Relaxed point defects in BSe3Mo (P-3m1)

Each is one defect in a periodic cell, named by the atoms that it adds and removes. Nearby atoms may have rearranged, and its site needn't be the most stable one. Unless it was free, the lattice is the bulk crystal's, which may come from another functional.

One Mo vacancy (B18Mo17Se54, charge -2, atomic moments summing to 1.5 μB), loosely relaxed in r2SCAN+rVV10:
89
Lattice="9.8611 0 0 4.9305 8.5399 0 0 0 20.1384" pbc="T T T"
B 0.007 0.007 0.873
B 3.292 0.004 0.876
B 6.58 0.004 0.875
B 4.938 2.848 0.87
B 1.65 2.853 0.877
B 8.228 2.852 0.873
B 3.291 5.7 0.872
B 6.579 5.698 0.866
B 9.866 5.698 0.876
Se 3.297 1.903 1.79
Se 6.585 1.904 1.787
Se 9.872 1.904 1.791
Se 4.936 4.748 1.779
Se 8.223 4.752 1.786
Se 11.511 4.753 1.793
Se 6.58 7.595 1.786
Se 9.869 7.596 1.79
Se 13.157 7.6 1.79
Se 4.969 0.943 5.112
Se 6.553 3.782 5.132
Se 9.816 3.855 5.134
Se 4.905 6.6 5.12
Se 8.214 6.657 5.101
Se 11.518 6.695 5.108
Se 1.623 0.891 5.155
Se 8.404 1.037 5.215
Se 3.173 3.735 5.159
Mo 3.268 1.773 6.78
Mo 6.598 1.9 6.783
Mo 4.876 4.702 6.78
Mo 8.17 4.799 6.784
Mo 11.388 4.814 6.78
Mo 6.563 7.508 6.788
Mo 9.875 7.607 6.781
Mo 13.174 7.579 6.784
Se 1.634 0.886 8.439
Se 4.96 0.945 8.448
Se 8.391 1.03 8.361
Se 3.173 3.734 8.4
Se 6.55 3.785 8.436
Se 9.817 3.849 8.44
Se 4.905 6.597 8.446
Se 8.216 6.654 8.466
Se 11.513 6.688 8.457
Se 3.287 1.897 11.633
Se 6.581 1.899 11.637
Se 9.866 1.901 11.637
Se 4.928 4.741 11.644
Se 8.22 4.746 11.635
Se 11.502 4.747 11.633
Se 6.575 7.595 11.632
Se 9.863 7.593 11.636
Se 13.15 7.598 11.633
Mo 1.651 0.951 13.303
Mo 4.937 0.956 13.305
Mo 8.225 0.955 13.306
Mo 3.288 3.798 13.308
Mo 6.582 3.8 13.308
Mo 9.866 3.805 13.305
Mo 8.22 6.646 13.304
Mo 11.512 6.647 13.304
Mo 4.936 6.65 13.304
Se 3.287 1.896 14.968
Se 6.577 1.898 14.969
Se 9.865 1.901 14.968
Se 4.93 4.747 14.967
Se 8.218 4.747 14.97
Se 11.506 4.747 14.97
Se 6.575 7.592 14.967
Se 9.862 7.594 14.966
Se 13.149 7.593 14.967
Se 1.639 0.946 18.418
Se 4.925 0.943 18.415
Se 8.212 0.945 18.416
Se 3.283 3.792 18.415
Se 6.57 3.789 18.41
Se 9.858 3.792 18.418
Se 4.924 6.639 18.411
Se 8.213 6.639 18.416
Se 11.5 6.639 18.417
B 1.643 2.845 19.336
B 4.929 2.842 19.329
B 8.215 2.844 19.333
B 6.569 5.689 19.326
B 9.858 5.691 19.334
B 13.145 5.691 19.331
B 8.214 8.537 19.334
B 11.502 8.538 19.334
B 14.788 8.537 19.333

One Mo vacancy (B18Mo17Se54, charge -4), relaxed in r2SCAN+rVV10:
89
Lattice="9.8611 0 0 4.9305 8.5399 0 0 0 20.1384" pbc="T T T"
B 0.012 0.006 0.937
B 3.293 0.005 0.942
B 6.584 0.004 0.938
B 1.651 2.849 0.941
B 4.942 2.85 0.932
B 8.231 2.85 0.936
B 3.295 5.701 0.933
B 6.583 5.696 0.92
B 9.87 5.696 0.942
Se 4.943 4.752 1.841
Se 3.3 1.905 1.859
Se 6.589 1.903 1.855
Se 9.873 1.901 1.86
Se 8.227 4.748 1.851
Se 11.517 4.749 1.857
Se 6.585 7.591 1.854
Se 9.873 7.599 1.853
Se 13.16 7.601 1.857
Se 1.703 0.895 5.022
Se 8.251 6.596 5.041
Se 11.481 6.626 5.044
Se 4.955 0.937 5.087
Se 9.83 3.728 5.095
Se 3.258 3.802 5.08
Se 6.547 3.795 5.089
Se 4.919 6.722 5.122
Se 8.324 1.019 5.279
Mo 3.293 1.892 6.706
Mo 4.9 4.765 6.736
Mo 8.167 4.754 6.744
Mo 11.465 4.763 6.727
Mo 9.858 7.535 6.733
Mo 6.699 7.582 6.724
Mo 6.528 1.928 6.779
Mo 13.027 7.592 6.757
Se 1.605 0.925 8.317
Se 9.816 3.713 8.349
Se 4.892 0.931 8.396
Se 3.243 3.785 8.373
Se 6.532 3.823 8.417
Se 8.24 6.612 8.425
Se 11.464 6.606 8.434
Se 4.929 6.723 8.355
Se 8.137 0.922 8.509
Se 3.288 1.902 11.58
Se 6.582 1.901 11.577
Se 9.866 1.905 11.593
Se 8.225 4.745 11.579
Se 11.501 4.745 11.575
Se 4.937 4.754 11.594
Se 6.579 7.599 11.582
Se 9.869 7.597 11.585
Se 13.154 7.608 11.576
Mo 1.66 0.954 13.259
Mo 4.94 0.968 13.261
Mo 8.213 0.957 13.261
Mo 3.284 3.804 13.263
Mo 6.586 3.797 13.27
Mo 9.864 3.815 13.263
Mo 8.224 6.644 13.259
Mo 11.521 6.644 13.258
Mo 4.936 6.659 13.266
Se 3.289 1.904 14.931
Se 6.576 1.899 14.936
Se 9.866 1.903 14.927
Se 11.508 4.748 14.936
Se 4.931 4.751 14.927
Se 8.22 4.752 14.936
Se 6.582 7.596 14.926
Se 9.867 7.597 14.921
Se 13.149 7.6 14.931
Se 1.641 0.943 18.474
Se 4.927 0.942 18.477
Se 8.217 0.942 18.475
Se 3.284 3.79 18.475
Se 6.575 3.787 18.465
Se 9.86 3.791 18.477
Se 4.927 6.64 18.465
Se 8.217 6.639 18.476
Se 11.501 6.638 18.477
B 1.644 2.842 19.401
B 4.933 2.842 19.393
B 8.219 2.842 19.397
B 3.287 5.692 19.394
B 6.573 5.688 19.384
B 9.86 5.689 19.401
B 4.932 8.535 19.398
B 8.215 8.538 19.402
B 11.505 8.537 19.398

One Mo vacancy (B18Mo17Se54, charge -1, atomic moments summing to 2.3 μB), relaxed in r2SCAN+rVV10:
89
Lattice="9.8611 0 0 4.9305 8.5399 0 0 0 20.1384" pbc="T T T"
B 0.007 0.007 0.864
B 3.293 0.004 0.867
B 6.58 0.005 0.866
B 1.65 2.854 0.869
B 4.937 2.85 0.862
B 8.226 2.853 0.865
B 3.291 5.7 0.863
B 6.58 5.699 0.858
B 9.867 5.699 0.867
Se 3.296 1.903 1.779
Se 6.583 1.905 1.776
Se 9.87 1.905 1.778
Se 4.938 4.751 1.77
Se 8.224 4.753 1.776
Se 11.511 4.754 1.782
Se 6.581 7.596 1.775
Se 9.869 7.597 1.779
Se 13.156 7.6 1.778
Se 1.616 0.898 5.149
Se 4.955 0.945 5.128
Se 3.198 3.75 5.14
Se 6.554 3.784 5.124
Se 9.811 3.839 5.115
Se 4.915 6.621 5.127
Se 8.217 6.656 5.098
Se 11.51 6.678 5.116
Se 8.373 1.023 5.192
Mo 3.251 1.814 6.778
Mo 6.6 1.904 6.782
Mo 4.883 4.709 6.778
Mo 8.187 4.783 6.775
Mo 11.407 4.772 6.773
Mo 6.588 7.538 6.79
Mo 9.867 7.596 6.78
Mo 13.16 7.594 6.783
Se 1.635 0.882 8.448
Se 4.951 0.945 8.435
Se 8.356 1.015 8.392
Se 3.197 3.75 8.41
Se 6.555 3.788 8.436
Se 9.814 3.818 8.424
Se 4.912 6.614 8.441
Se 11.505 6.668 8.443
Se 8.225 6.643 8.464
Se 11.502 4.747 11.649
Se 3.289 1.899 11.652
Se 6.578 1.898 11.653
Se 9.865 1.901 11.653
Se 4.93 4.742 11.655
Se 8.222 4.746 11.651
Se 6.575 7.593 11.651
Se 9.863 7.59 11.653
Se 13.15 7.595 11.65
Mo 1.651 0.953 13.317
Mo 4.937 0.954 13.319
Mo 8.225 0.955 13.318
Mo 3.29 3.8 13.32
Mo 6.581 3.8 13.319
Mo 9.867 3.802 13.318
Mo 4.936 6.647 13.317
Mo 8.222 6.645 13.319
Mo 11.511 6.647 13.318
Se 3.288 1.898 14.983
Se 6.576 1.898 14.983
Se 9.864 1.899 14.98
Se 4.931 4.746 14.982
Se 8.218 4.744 14.982
Se 11.506 4.745 14.982
Se 6.576 7.592 14.979
Se 9.862 7.593 14.981
Se 13.15 7.593 14.979
Se 1.639 0.947 18.412
Se 4.925 0.945 18.409
Se 8.213 0.946 18.409
Se 3.283 3.792 18.408
Se 6.57 3.791 18.404
Se 9.857 3.792 18.412
Se 4.925 6.64 18.406
Se 8.213 6.64 18.409
Se 11.499 6.64 18.41
B 1.643 2.846 19.327
B 4.928 2.844 19.321
B 8.214 2.845 19.324
B 6.569 5.69 19.318
B 9.858 5.692 19.325
B 13.145 5.692 19.322
B 8.215 8.538 19.325
B 11.501 8.539 19.324
B 14.788 8.538 19.323

One Mo vacancy (B18Mo17Se54, charge -3, atomic moments summing to 0.8 μB), loosely relaxed in r2SCAN+rVV10:
89
Lattice="9.8611 0 0 4.9305 8.5399 0 0 0 20.1384" pbc="T T T"
B 0.007 0.008 0.879
B 3.292 0.004 0.883
B 6.581 0.004 0.881
B 4.939 2.849 0.877
B 1.651 2.853 0.886
B 8.229 2.852 0.879
B 3.291 5.702 0.878
B 6.58 5.698 0.869
B 9.867 5.697 0.884
Se 3.299 1.903 1.801
Se 6.588 1.903 1.796
Se 9.872 1.905 1.801
Se 4.938 4.75 1.786
Se 8.222 4.752 1.794
Se 11.513 4.754 1.803
Se 6.58 7.595 1.794
Se 9.869 7.597 1.798
Se 13.158 7.602 1.799
Se 1.657 0.897 5.098
Se 4.986 0.948 5.107
Se 3.184 3.74 5.14
Se 6.554 3.777 5.12
Se 9.83 3.855 5.088
Se 4.899 6.623 5.112
Se 8.216 6.652 5.092
Se 11.531 6.7 5.108
Se 8.441 1.07 5.301
Mo 3.277 1.768 6.754
Mo 6.592 1.902 6.796
Mo 4.88 4.711 6.764
Mo 8.171 4.786 6.766
Mo 11.388 4.81 6.754
Mo 6.571 7.523 6.767
Mo 9.879 7.606 6.769
Mo 13.166 7.591 6.8
Se 1.611 0.91 8.391
Se 4.951 0.943 8.442
Se 3.177 3.733 8.378
Se 6.547 3.793 8.424
Se 9.82 3.807 8.391
Se 4.914 6.607 8.43
Se 8.218 6.649 8.437
Se 11.505 6.669 8.446
Se 8.254 0.963 8.538
Se 3.284 1.897 11.625
Se 6.582 1.891 11.622
Se 9.867 1.902 11.637
Se 4.931 4.744 11.648
Se 8.222 4.746 11.631
Se 11.503 4.746 11.627
Se 6.578 7.599 11.625
Se 9.862 7.593 11.631
Se 13.145 7.604 11.619
Mo 1.655 0.945 13.303
Mo 8.216 0.95 13.302
Mo 4.938 0.958 13.301
Mo 3.286 3.797 13.305
Mo 6.588 3.79 13.31
Mo 9.865 3.812 13.305
Mo 8.218 6.646 13.304
Mo 11.515 6.648 13.3
Mo 4.933 6.661 13.305
Se 3.286 1.898 14.969
Se 6.575 1.892 14.975
Se 9.865 1.902 14.965
Se 4.931 4.748 14.961
Se 8.217 4.747 14.97
Se 11.508 4.747 14.97
Se 6.577 7.591 14.968
Se 9.863 7.595 14.963
Se 13.144 7.593 14.97
Se 1.639 0.946 18.423
Se 4.926 0.943 18.42
Se 8.213 0.945 18.42
Se 3.283 3.792 18.421
Se 6.571 3.789 18.413
Se 9.859 3.792 18.423
Se 4.924 6.64 18.414
Se 8.214 6.639 18.421
Se 11.499 6.638 18.422
B 1.644 2.845 19.345
B 4.93 2.842 19.337
B 8.216 2.844 19.339
B 6.569 5.689 19.331
B 9.858 5.69 19.343
B 13.145 5.692 19.338
B 8.214 8.538 19.342
B 11.502 8.538 19.34
B 14.789 8.537 19.339

One Mo vacancy (B18Mo17Se54, charge +1, atomic moments summing to 0.9 μB), loosely relaxed in r2SCAN+rVV10:
89
Lattice="9.8611 0 0 4.9305 8.5399 0 0 0 20.1384" pbc="T T T"
B 0.008 0.009 0.841
B 3.294 0.007 0.842
B 6.582 0.005 0.842
B 1.653 2.853 0.845
B 4.94 2.85 0.848
B 8.228 2.852 0.843
B 3.292 5.701 0.846
B 6.581 5.699 0.839
B 9.868 5.699 0.841
Se 9.872 1.906 1.747
Se 4.939 4.751 1.748
Se 8.225 4.752 1.744
Se 6.582 7.598 1.744
Se 9.869 7.597 1.745
Se 13.157 7.603 1.75
Se 3.297 1.903 1.754
Se 6.587 1.901 1.752
Se 11.509 4.753 1.751
Se 8.219 6.685 5.04
Se 4.95 0.953 5.104
Se 3.187 3.743 5.129
Se 6.588 3.779 5.109
Se 9.783 3.88 5.111
Se 4.905 6.574 5.092
Se 11.506 6.682 5.097
Se 1.566 0.868 5.15
Se 8.47 1.047 5.213
Mo 3.24 1.814 6.761
Mo 6.632 1.888 6.758
Mo 4.893 4.676 6.762
Mo 11.414 4.779 6.764
Mo 8.182 4.853 6.759
Mo 6.566 7.476 6.762
Mo 9.859 7.611 6.761
Mo 13.184 7.573 6.764
Se 8.467 1.045 8.319
Se 1.567 0.864 8.382
Se 4.951 0.952 8.422
Se 3.19 3.74 8.403
Se 6.587 3.778 8.418
Se 9.781 3.885 8.422
Se 4.907 6.572 8.437
Se 11.503 6.682 8.434
Se 8.22 6.683 8.482
Se 3.284 1.896 11.701
Se 6.577 1.895 11.7
Se 9.86 1.902 11.705
Se 4.927 4.742 11.704
Se 8.215 4.745 11.707
Se 11.499 4.744 11.702
Se 6.571 7.591 11.705
Se 9.86 7.592 11.707
Se 13.146 7.594 11.7
Mo 1.645 0.953 13.368
Mo 4.935 0.953 13.365
Mo 8.223 0.953 13.367
Mo 3.287 3.798 13.365
Mo 6.578 3.798 13.366
Mo 9.864 3.802 13.369
Mo 4.933 6.647 13.366
Mo 8.22 6.646 13.369
Mo 11.508 6.647 13.367
Se 3.285 1.896 15.026
Se 6.573 1.897 15.026
Se 9.858 1.898 15.032
Se 4.927 4.743 15.024
Se 8.215 4.744 15.031
Se 11.504 4.745 15.03
Se 6.57 7.59 15.03
Se 9.86 7.592 15.03
Se 13.148 7.59 15.029
Se 1.639 0.946 18.39
Se 4.926 0.946 18.391
Se 8.212 0.944 18.39
Se 3.286 3.792 18.394
Se 6.568 3.79 18.39
Se 9.857 3.789 18.392
Se 4.924 6.639 18.39
Se 8.212 6.639 18.388
Se 11.499 6.637 18.39
B 1.643 2.844 19.298
B 4.929 2.842 19.3
B 8.213 2.843 19.295
B 6.569 5.69 19.292
B 9.855 5.689 19.293
B 13.143 5.691 19.299
B 8.214 8.537 19.295
B 11.5 8.536 19.295
B 14.788 8.537 19.294

One B vacancy (B17Mo18Se54, charge -1), loosely relaxed in r2SCAN+rVV10:
89
Lattice="9.8611 0 0 4.9305 8.5399 0 0 0 20.1384" pbc="T T T"
B 4.931 2.853 0.843
B 13.133 5.69 0.815
B 11.497 8.53 0.812
B 8.25 2.882 0.859
B 11.499 2.882 0.864
B 6.625 5.71 0.885
B 9.872 5.698 0.868
B 8.25 8.505 0.889
Se 13.276 7.67 1.413
Se 9.874 1.854 1.575
Se 6.588 1.901 1.729
Se 4.936 4.76 1.737
Se 6.608 7.585 1.698
Se 3.295 1.904 1.759
Se 8.24 4.74 1.781
Se 11.524 4.771 1.77
Se 9.91 7.594 1.776
Se 1.641 0.946 5.044
Se 8.221 0.945 5.043
Se 9.863 3.789 5.048
Se 4.929 6.646 5.044
Se 8.217 6.643 5.05
Se 11.513 6.646 5.048
Se 4.93 0.944 5.055
Se 3.284 3.796 5.056
Se 6.575 3.795 5.055
Mo 3.281 1.892 6.716
Mo 6.572 1.891 6.716
Mo 9.857 1.891 6.716
Mo 4.926 4.743 6.716
Mo 8.217 4.74 6.715
Mo 11.5 4.742 6.715
Mo 6.57 7.586 6.714
Mo 9.859 7.584 6.716
Mo 13.145 7.588 6.72
Se 1.643 0.946 8.383
Se 4.931 0.946 8.381
Se 8.219 0.949 8.386
Se 3.286 3.795 8.381
Se 6.576 3.795 8.381
Se 9.862 3.795 8.382
Se 4.933 6.642 8.384
Se 8.219 6.641 8.381
Se 11.505 6.641 8.384
Se 3.289 1.9 11.722
Se 6.574 1.901 11.725
Se 9.862 1.899 11.722
Se 4.932 4.744 11.724
Se 8.218 4.745 11.724
Se 11.508 4.747 11.723
Se 6.575 7.592 11.721
Se 9.864 7.595 11.723
Se 13.151 7.594 11.722
Mo 1.648 0.953 13.387
Mo 4.935 0.956 13.391
Mo 8.224 0.955 13.389
Mo 3.294 3.799 13.39
Mo 6.579 3.801 13.392
Mo 9.868 3.8 13.389
Mo 4.937 6.648 13.388
Mo 8.222 6.649 13.388
Mo 11.513 6.65 13.389
Se 3.281 1.896 15.057
Se 6.579 1.897 15.06
Se 9.863 1.897 15.059
Se 8.219 4.747 15.053
Se 11.508 4.747 15.051
Se 4.931 4.751 15.059
Se 6.574 7.595 15.059
Se 9.863 7.595 15.052
Se 13.152 7.594 15.058
Se 4.882 0.955 18.37
Se 3.274 3.766 18.359
Se 6.551 3.801 18.389
Se 9.85 3.79 18.411
Se 8.204 6.64 18.421
Se 11.483 6.632 18.382
Se 8.225 0.923 18.544
Se 1.554 0.897 18.601
Se 4.911 6.696 18.573
B 3.277 0.004 19.345
B 6.509 0.016 19.275
B 1.652 2.843 19.321
B 4.914 2.844 19.296
B 8.184 2.869 19.319
B 3.272 5.642 19.277
B 6.571 5.677 19.344
B 9.851 5.689 19.319
B 14.588 8.492 19.856

One B vacancy (B17Mo18Se54, charge -3), relaxed in r2SCAN+rVV10:
89
Lattice="9.8611 0 0 4.9305 8.5399 0 0 0 20.1384" pbc="T T T"
B 9.117 0.901 0.485
B 6.477 0.001 0.736
B 4.951 2.891 0.811
B 9.855 5.625 0.754
B 6.621 5.664 0.788
B 13.169 5.829 0.786
B 8.161 8.488 0.833
B 1.679 2.891 0.896
B 8.35 2.357 1.026
Se 8.249 4.478 1.508
Se 9.825 7.55 1.645
Se 13.114 7.816 1.598
Se 3.338 1.911 1.715
Se 4.933 4.806 1.696
Se 11.55 4.843 1.723
Se 6.485 1.828 1.795
Se 6.694 7.426 1.821
Se 10.149 1.867 2.067
Se 1.688 0.923 5.075
Se 4.957 0.925 5.071
Se 8.246 0.939 5.067
Se 3.317 3.78 5.067
Se 6.605 3.786 5.065
Se 9.893 3.785 5.07
Se 4.959 6.634 5.064
Se 8.251 6.62 5.066
Se 11.535 6.631 5.068
Mo 3.314 1.88 6.741
Mo 6.597 1.883 6.735
Mo 9.89 1.878 6.735
Mo 4.956 4.732 6.735
Mo 8.246 4.727 6.743
Mo 11.535 4.728 6.735
Mo 6.607 7.566 6.742
Mo 9.884 7.568 6.742
Mo 13.172 7.578 6.738
Se 1.675 0.934 8.407
Se 4.962 0.934 8.404
Se 8.247 0.939 8.401
Se 3.318 3.782 8.403
Se 6.601 3.783 8.401
Se 9.895 3.779 8.402
Se 4.955 6.631 8.404
Se 8.249 6.624 8.412
Se 11.536 6.627 8.405
Se 3.275 1.919 11.757
Se 6.563 1.918 11.761
Se 9.851 1.917 11.761
Se 4.919 4.761 11.751
Se 8.207 4.763 11.76
Se 11.489 4.764 11.756
Se 6.565 7.61 11.756
Se 9.853 7.611 11.759
Se 13.138 7.612 11.754
Mo 1.637 0.971 13.42
Mo 4.923 0.975 13.422
Mo 8.209 0.969 13.426
Mo 3.276 3.823 13.419
Mo 6.563 3.824 13.421
Mo 9.854 3.821 13.426
Mo 4.922 6.66 13.411
Mo 8.215 6.664 13.422
Mo 11.504 6.663 13.422
Se 3.274 1.924 15.09
Se 6.557 1.923 15.092
Se 9.853 1.918 15.094
Se 4.917 4.767 15.097
Se 8.204 4.766 15.099
Se 11.493 4.763 15.102
Se 6.562 7.61 15.089
Se 9.852 7.615 15.091
Se 13.143 7.61 15.094
Se 8.036 0.9 18.024
Se 6.479 3.869 18.307
Se 11.437 6.671 18.349
Se 4.822 0.997 18.368
Se 1.578 1.051 18.39
Se 3.256 3.842 18.44
Se 9.853 3.787 18.371
Se 8.177 6.643 18.371
Se 4.91 6.805 18.457
B 9.652 0.282 19.147
B 6.522 0.053 19.167
B 9.858 5.642 19.214
B 6.513 5.687 19.243
B 13.127 5.791 19.249
B 3.196 0.009 19.284
B 4.935 2.927 19.26
B 11.452 2.931 19.332

One B vacancy (B17Mo18Se54, charge -2, atomic moments summing to 0.7 μB), loosely relaxed in r2SCAN+rVV10:
89
Lattice="9.8611 0 0 4.9305 8.5399 0 0 0 20.1384" pbc="T T T"
B 9.14 0.883 0.492
B 4.947 2.891 0.811
B 9.858 5.632 0.769
B 6.61 5.67 0.788
B 13.17 5.821 0.785
B 8.157 8.486 0.839
B 11.391 8.527 0.752
B 1.696 2.895 0.905
B 8.364 2.382 1.019
Se 8.248 4.486 1.504
Se 13.107 7.818 1.59
Se 3.342 1.908 1.727
Se 4.932 4.806 1.698
Se 11.551 4.847 1.729
Se 9.814 7.549 1.665
Se 6.497 1.833 1.766
Se 6.683 7.428 1.817
Se 10.145 1.872 2.045
Se 1.687 0.924 5.08
Se 4.959 0.928 5.071
Se 8.248 0.938 5.068
Se 3.316 3.78 5.069
Se 6.608 3.784 5.064
Se 9.894 3.785 5.072
Se 4.958 6.633 5.065
Se 8.253 6.621 5.068
Se 11.536 6.632 5.07
Mo 3.316 1.88 6.74
Mo 6.599 1.881 6.734
Mo 9.889 1.877 6.734
Mo 4.958 4.729 6.731
Mo 8.247 4.727 6.74
Mo 11.535 4.729 6.736
Mo 6.605 7.565 6.739
Mo 9.885 7.57 6.741
Mo 13.172 7.577 6.737
Se 1.676 0.933 8.405
Se 4.964 0.934 8.404
Se 8.248 0.938 8.403
Se 3.32 3.784 8.403
Se 6.603 3.782 8.4
Se 9.895 3.779 8.403
Se 4.957 6.629 8.403
Se 8.25 6.624 8.41
Se 11.536 6.628 8.404
Se 4.92 4.761 11.747
Se 6.566 7.609 11.75
Se 13.14 7.613 11.748
Se 3.275 1.917 11.751
Se 6.565 1.922 11.753
Se 9.851 1.919 11.752
Se 8.205 4.766 11.756
Se 11.492 4.765 11.751
Se 9.852 7.613 11.751
Mo 1.636 0.971 13.415
Mo 4.925 0.977 13.414
Mo 8.211 0.973 13.417
Mo 3.278 3.821 13.413
Mo 6.564 3.825 13.418
Mo 9.852 3.82 13.42
Mo 4.925 6.661 13.41
Mo 8.216 6.669 13.419
Mo 11.501 6.666 13.415
Se 3.274 1.922 15.081
Se 6.56 1.922 15.081
Se 9.852 1.919 15.088
Se 4.914 4.768 15.089
Se 8.205 4.766 15.091
Se 11.494 4.765 15.087
Se 6.563 7.61 15.084
Se 9.853 7.618 15.084
Se 13.143 7.611 15.081
Se 8.018 0.938 18.127
Se 6.464 3.862 18.3
Se 11.443 6.667 18.339
Se 1.58 1.044 18.391
Se 4.812 0.993 18.367
Se 3.257 3.843 18.426
Se 9.862 3.799 18.398
Se 8.176 6.644 18.371
Se 4.907 6.794 18.455
B 6.492 0.045 19.182
B 9.681 0.242 19.171
B 6.518 5.688 19.246
B 9.851 5.657 19.224
B 3.194 0.007 19.29
B 4.925 2.915 19.264
B 11.451 2.925 19.34
B 13.125 5.782 19.25

One Se vacancy (B18Mo18Se53, charge -2), relaxed in r2SCAN+rVV10:
89
Lattice="9.8611 0 0 4.9305 8.5399 0 0 0 20.1384" pbc="T T T"
B 0.006 0.003 0.849
B 3.295 0.003 0.848
B 1.651 2.851 0.847
B 3.294 5.698 0.85
B 9.867 5.697 0.846
B 6.581 0.002 0.851
B 4.937 2.849 0.86
B 8.227 2.849 0.859
B 6.582 5.7 0.858
Se 3.29 1.9 1.766
Se 6.583 1.9 1.771
Se 9.878 1.899 1.766
Se 4.938 4.752 1.769
Se 8.229 4.751 1.768
Se 11.512 4.752 1.759
Se 6.583 7.604 1.768
Se 9.87 7.594 1.762
Se 13.158 7.597 1.766
Se 4.82 0.948 5.12
Se 8.325 0.976 5.126
Se 3.22 3.756 5.085
Se 6.572 3.785 5.076
Se 9.925 3.768 5.069
Se 5 6.709 5.12
Se 8.19 6.706 5.09
Se 11.514 6.664 5.101
Mo 6.567 1.897 6.741
Mo 4.926 4.732 6.737
Mo 8.226 4.74 6.733
Mo 3.107 1.877 6.771
Mo 9.987 1.95 6.808
Mo 11.491 4.759 6.764
Mo 9.845 7.565 6.761
Mo 13.164 7.588 6.752
Mo 6.628 7.605 6.852
Se 4.89 0.969 8.388
Se 8.243 0.969 8.401
Se 3.288 3.773 8.409
Se 6.572 3.782 8.388
Se 9.849 3.803 8.433
Se 4.936 6.627 8.425
Se 8.233 6.609 8.442
Se 11.513 6.663 8.429
Se 1.629 0.924 8.517
Se 3.292 1.907 11.682
Se 6.568 1.894 11.667
Se 9.865 1.898 11.68
Se 4.938 4.741 11.676
Se 8.217 4.744 11.682
Se 11.498 4.747 11.67
Se 6.577 7.594 11.684
Se 9.866 7.584 11.677
Se 13.152 7.599 11.68
Mo 1.651 0.956 13.347
Mo 8.213 0.967 13.349
Mo 3.28 3.82 13.349
Mo 4.941 6.644 13.348
Mo 4.943 0.94 13.35
Mo 6.578 3.782 13.352
Mo 9.87 3.799 13.35
Mo 8.225 6.65 13.35
Mo 11.51 6.635 13.351
Se 3.288 1.906 15.01
Se 6.568 1.894 15.02
Se 9.865 1.898 15.013
Se 4.935 4.744 15.012
Se 8.219 4.746 15.014
Se 11.498 4.745 15.024
Se 6.576 7.596 15.009
Se 9.865 7.582 15.019
Se 13.151 7.596 15.009
Se 1.639 0.942 18.393
Se 4.927 0.945 18.397
Se 8.213 0.943 18.397
Se 3.286 3.789 18.396
Se 6.57 3.789 18.406
Se 9.854 3.787 18.394
Se 4.928 6.635 18.396
Se 8.211 6.635 18.392
Se 11.501 6.636 18.393
B 1.642 2.842 19.307
B 4.928 2.842 19.319
B 8.216 2.839 19.318
B 3.286 5.689 19.31
B 6.572 5.691 19.317
B 9.858 5.688 19.305
B 4.929 8.535 19.31
B 8.215 8.535 19.308
B 11.503 8.535 19.31

One Se vacancy (B18Mo18Se53, charge -1, atomic moments summing to 0.9 μB), loosely relaxed in r2SCAN+rVV10:
89
Lattice="9.8611 0 0 4.9305 8.5399 0 0 0 20.1384" pbc="T T T"
B 0.006 0.003 0.847
B 3.294 0.004 0.847
B 6.581 0.003 0.85
B 1.651 2.851 0.846
B 3.293 5.698 0.849
B 9.868 5.697 0.845
B 4.936 2.85 0.857
B 8.227 2.85 0.856
B 6.582 5.7 0.856
Se 3.291 1.901 1.764
Se 6.583 1.901 1.766
Se 9.877 1.899 1.762
Se 4.938 4.752 1.765
Se 8.23 4.752 1.764
Se 11.512 4.752 1.757
Se 6.583 7.604 1.762
Se 9.869 7.594 1.759
Se 13.157 7.597 1.763
Se 4.846 0.952 5.104
Se 8.315 0.977 5.119
Se 3.227 3.74 5.095
Se 6.577 3.795 5.077
Se 9.914 3.753 5.088
Se 4.984 6.701 5.116
Se 8.192 6.705 5.101
Se 11.514 6.656 5.108
Mo 6.568 1.902 6.741
Mo 4.922 4.731 6.74
Mo 8.219 4.741 6.744
Mo 3.164 1.858 6.78
Mo 9.952 1.928 6.825
Mo 11.495 4.738 6.763
Mo 6.606 7.604 6.844
Mo 9.844 7.597 6.758
Mo 13.162 7.604 6.753
Se 4.904 0.972 8.403
Se 8.229 0.967 8.413
Se 3.29 3.768 8.413
Se 6.574 3.79 8.392
Se 9.85 3.803 8.44
Se 4.922 6.624 8.43
Se 8.234 6.62 8.448
Se 11.509 6.657 8.413
Se 1.635 0.929 8.507
Se 3.29 1.901 11.681
Se 6.576 1.898 11.678
Se 9.863 1.898 11.681
Se 4.933 4.745 11.681
Se 8.219 4.745 11.683
Se 11.505 4.748 11.682
Se 6.575 7.592 11.682
Se 9.862 7.592 11.682
Se 13.151 7.593 11.681
Mo 1.651 0.953 13.347
Mo 4.936 0.954 13.348
Mo 8.223 0.955 13.348
Mo 3.292 3.802 13.349
Mo 6.579 3.799 13.348
Mo 9.868 3.799 13.348
Mo 4.937 6.646 13.349
Mo 8.222 6.647 13.348
Mo 11.512 6.649 13.348
Se 3.289 1.9 15.011
Se 6.575 1.899 15.012
Se 9.863 1.898 15.01
Se 4.932 4.745 15.012
Se 8.22 4.745 15.01
Se 11.504 4.748 15.012
Se 6.576 7.593 15.011
Se 9.862 7.59 15.011
Se 13.151 7.593 15.011
Se 1.639 0.943 18.393
Se 4.927 0.946 18.397
Se 8.212 0.944 18.397
Se 3.285 3.79 18.396
Se 6.57 3.79 18.403
Se 9.856 3.788 18.394
Se 4.927 6.636 18.396
Se 8.212 6.636 18.393
Se 11.5 6.637 18.393
B 1.642 2.843 19.306
B 4.927 2.842 19.316
B 8.216 2.841 19.314
B 3.285 5.689 19.308
B 6.572 5.69 19.314
B 9.858 5.688 19.305
B 4.928 8.535 19.307
B 8.216 8.536 19.306
B 11.502 8.536 19.309
